Relaxed structures: P63/mmc Mg(0001) on Pnma IrGe(101)

14 cells of Mg(0001) on 4 of IrGe(101), with [5-4-10] along [10-1]; the film is strained by +0.7% and −1.4% in the plane and +0.3% along its normal. The learned potential PET-MAD placed the film on the substrate, for up to three pairs of terminations. DFT then relaxed up to 6 Å on each side of the interface, with the rest of the substrate held and the rest of the film rigid, and the same atoms of each slab alone.

The interface (Ge48Ir48Mg70), relaxed in r2SCAN+rVV10:
166
Lattice="0 8.3684 0 -14.2032 0 0 0 0 38.4" pbc="T T F"
Ge -13.325 4.125 7.469
Ge -9.774 4.125 7.469
Ge -6.224 4.125 7.469
Ge -2.673 4.125 7.469
Ge -13.321 0.563 8.002
Ge -9.77 0.563 8.002
Ge -6.219 0.563 8.002
Ge -2.669 0.563 8.002
Ir -11.548 2.366 8.164
Ir -7.997 2.366 8.164
Ir -4.447 2.366 8.164
Ir -0.896 2.366 8.164
Ir -13.318 6.476 8.316
Ir -9.767 6.476 8.316
Ir -6.216 6.476 8.316
Ir -2.666 6.476 8.316
Ir -11.544 -0.001 9.81
Ir -7.993 -0.001 9.81
Ir -4.442 -0.001 9.81
Ir -0.891 -0.001 9.81
Ir -13.318 4.107 9.914
Ir -9.767 4.107 9.914
Ir -6.216 4.107 9.914
Ir -2.665 4.107 9.914
Ge -11.542 5.872 9.91
Ge -7.991 5.872 9.91
Ge -4.44 5.872 9.91
Ge -0.889 5.872 9.91
Ge -11.539 2.381 10.607
Ge -7.989 2.381 10.607
Ge -4.438 2.381 10.607
Ge -0.887 2.381 10.607
Ge -13.318 0.283 11.534
Ge -9.767 0.283 11.534
Ge -6.217 0.283 11.534
Ge -2.666 0.283 11.534
Ge -13.314 5.189 12.19
Ge -9.763 5.189 12.19
Ge -6.212 5.189 12.19
Ge -2.662 5.189 12.19
Ir -13.314 2.697 12.314
Ir -9.763 2.697 12.314
Ir -6.212 2.697 12.314
Ir -2.662 2.697 12.314
Ir -11.539 6.907 12.266
Ir -7.988 6.907 12.266
Ir -4.438 6.907 12.266
Ir -0.887 6.907 12.266
Ir -13.33 0.419 14.026
Ir -9.718 0.426 14.006
Ge -11.539 2.118 14.008
Ir -11.516 4.636 13.998
Ir -7.984 4.644 14.005
Ir -0.907 4.643 14.009
Ir -6.203 0.434 14.054
Ir -2.678 0.45 14.052
Ge -7.964 2.168 14.104
Ge -4.446 2.162 14.094
Ge -0.892 2.157 14.095
Ir -4.458 4.66 14.054
Ge -11.482 7.068 14.703
Ge -7.961 7.052 14.736
Ge -4.437 7.081 14.719
Ge -0.894 7.066 14.742
Ge -13.318 5.005 15.648
Ge -2.655 4.947 15.724
Ge -9.747 5.005 15.709
Ge -6.248 4.951 15.754
Ge -9.839 1.556 16.228
Ge -13.328 1.474 16.332
Ir -11.632 3.186 16.313
Ge -6.255 1.496 16.45
Ge -2.621 1.515 16.407
Ir -8.016 3.225 16.436
Ir -4.451 3.198 16.412
Ir -0.844 3.207 16.432
Ir -13.216 7.391 16.456
Ir -9.728 7.431 16.472
Ir -6.213 7.388 16.494
Ir -2.678 7.393 16.478
Ge -0.804 6.936 18.015
Ir -4.365 0.876 18.114
Ge -4.457 6.742 18.1
Ge -11.478 6.882 18.127
Ir -0.692 0.982 18.336
Ir -11.61 1.052 18.319
Ir -8.585 1.119 18.333
Ir -13.326 5.175 18.317
Ir -2.503 5.194 18.329
Ir -9.578 5.259 18.348
Ge -7.959 7.178 18.255
Ir -6.4 5.229 18.434
Ge -11.401 3.589 18.605
Ge -7.957 3.401 18.832
Ge -0.871 3.409 18.817
Ge -4.443 3.459 18.767
Mg -2.583 7.639 19.843
Mg -13.295 7.939 20.013
Mg -10.113 8.155 20.191
Mg -12.904 2.404 20.352
Mg -9.823 2.631 20.539
Mg -11.475 5.395 20.544
Mg -7.28 0.831 20.565
Mg -8.333 5.724 20.632
Mg -5.495 6.744 20.585
Mg -4.398 1.439 20.688
Mg -0.398 5.28 20.665
Mg -1.468 1.755 20.81
Mg -6.173 3.785 20.865
Mg -3.197 4.533 20.854
Mg -12.112 0.724 23
Mg -14.184 3.14 23.139
Mg -11.153 3.687 23.141
Mg -10.093 6.674 23.117
Mg -7.08 7.282 23.143
Mg -3.932 7.899 23.08
Mg -0.892 0.069 23.151
Mg -9.105 1.265 23.196
Mg -6.056 1.883 23.234
Mg -3.023 2.54 23.246
Mg -8.1 4.235 23.232
Mg -13.088 6.137 23.184
Mg -5.009 4.984 23.295
Mg -1.933 5.563 23.314
Mg -10.416 0.092 25.744
Mg -7.372 0.689 25.744
Mg -4.329 1.287 25.744
Mg -1.285 1.885 25.744
Mg -12.445 2.483 25.744
Mg -9.401 3.08 25.744
Mg -6.357 3.678 25.744
Mg -3.314 4.276 25.744
Mg -0.271 4.874 25.744
Mg -11.43 5.471 25.744
Mg -8.387 6.069 25.744
Mg -5.343 6.667 25.744
Mg -2.3 7.265 25.744
Mg -13.459 7.862 25.744
Mg -0.962 0.112 28.345
Mg -12.121 0.709 28.345
Mg -9.078 1.307 28.345
Mg -6.034 1.905 28.345
Mg -2.991 2.502 28.345
Mg -14.15 3.1 28.345
Mg -11.107 3.698 28.345
Mg -8.063 4.296 28.345
Mg -5.02 4.894 28.345
Mg -1.976 5.491 28.345
Mg -13.136 6.089 28.345
Mg -10.092 6.687 28.345
Mg -7.049 7.285 28.345
Mg -4.005 7.882 28.345
Mg -10.416 0.091 30.966
Mg -7.372 0.689 30.966
Mg -4.329 1.286 30.966
Mg -1.285 1.884 30.966
Mg -12.445 2.482 30.966
Mg -9.401 3.08 30.966
Mg -6.358 3.678 30.966
Mg -3.314 4.275 30.966
Mg -0.271 4.873 30.966
Mg -11.43 5.471 30.966
Mg -8.387 6.069 30.966
Mg -5.343 6.666 30.966
Mg -2.3 7.264 30.966
Mg -13.459 7.862 30.966

The strained slab of P63/mmc Mg(0001) alone (Mg70), relaxed in r2SCAN+rVV10:
70
Lattice="0 8.3684 0 -14.2032 0 0 0 0 24" pbc="T T F"
Mg -10.381 0.102 6.75
Mg -7.337 0.701 6.749
Mg -4.294 1.298 6.749
Mg -1.25 1.895 6.749
Mg -12.41 2.493 6.749
Mg -9.366 3.091 6.749
Mg -6.323 3.689 6.749
Mg -3.279 4.287 6.749
Mg -0.236 4.884 6.749
Mg -11.395 5.482 6.749
Mg -8.352 6.08 6.749
Mg -5.308 6.678 6.749
Mg -2.265 7.275 6.749
Mg -13.424 7.873 6.749
Mg -0.944 0.129 9.415
Mg -12.104 0.727 9.415
Mg -9.06 1.325 9.415
Mg -6.017 1.923 9.415
Mg -2.973 2.52 9.415
Mg -14.133 3.118 9.415
Mg -11.089 3.716 9.416
Mg -8.046 4.313 9.415
Mg -5.002 4.911 9.415
Mg -1.959 5.509 9.415
Mg -13.118 6.107 9.415
Mg -10.075 6.704 9.416
Mg -7.032 7.302 9.415
Mg -3.988 7.9 9.415
Mg -10.389 0.101 11.998
Mg -7.345 0.698 11.998
Mg -4.301 1.296 11.998
Mg -1.258 1.894 11.998
Mg -12.418 2.492 11.998
Mg -9.374 3.089 11.998
Mg -6.33 3.687 11.998
Mg -3.287 4.285 11.998
Mg -0.243 4.883 11.998
Mg -11.403 5.48 11.998
Mg -8.36 6.078 11.998
Mg -5.316 6.676 11.998
Mg -2.272 7.274 11.998
Mg -13.432 7.871 11.998
Mg -0.935 0.121 14.6
Mg -12.094 0.718 14.6
Mg -9.051 1.316 14.6
Mg -6.007 1.914 14.6
Mg -2.964 2.512 14.6
Mg -14.123 3.109 14.6
Mg -11.08 3.707 14.6
Mg -8.036 4.305 14.6
Mg -4.993 4.903 14.6
Mg -1.949 5.5 14.6
Mg -13.109 6.098 14.6
Mg -10.065 6.696 14.6
Mg -7.022 7.294 14.6
Mg -3.978 7.891 14.6
Mg -10.389 0.1 17.221
Mg -7.345 0.698 17.221
Mg -4.301 1.296 17.221
Mg -1.258 1.893 17.221
Mg -12.418 2.491 17.221
Mg -9.374 3.089 17.221
Mg -6.331 3.687 17.221
Mg -3.287 4.284 17.221
Mg -0.243 4.882 17.221
Mg -11.403 5.48 17.221
Mg -8.36 6.078 17.221
Mg -5.316 6.675 17.221
Mg -2.272 7.273 17.221
Mg -13.432 7.871 17.221
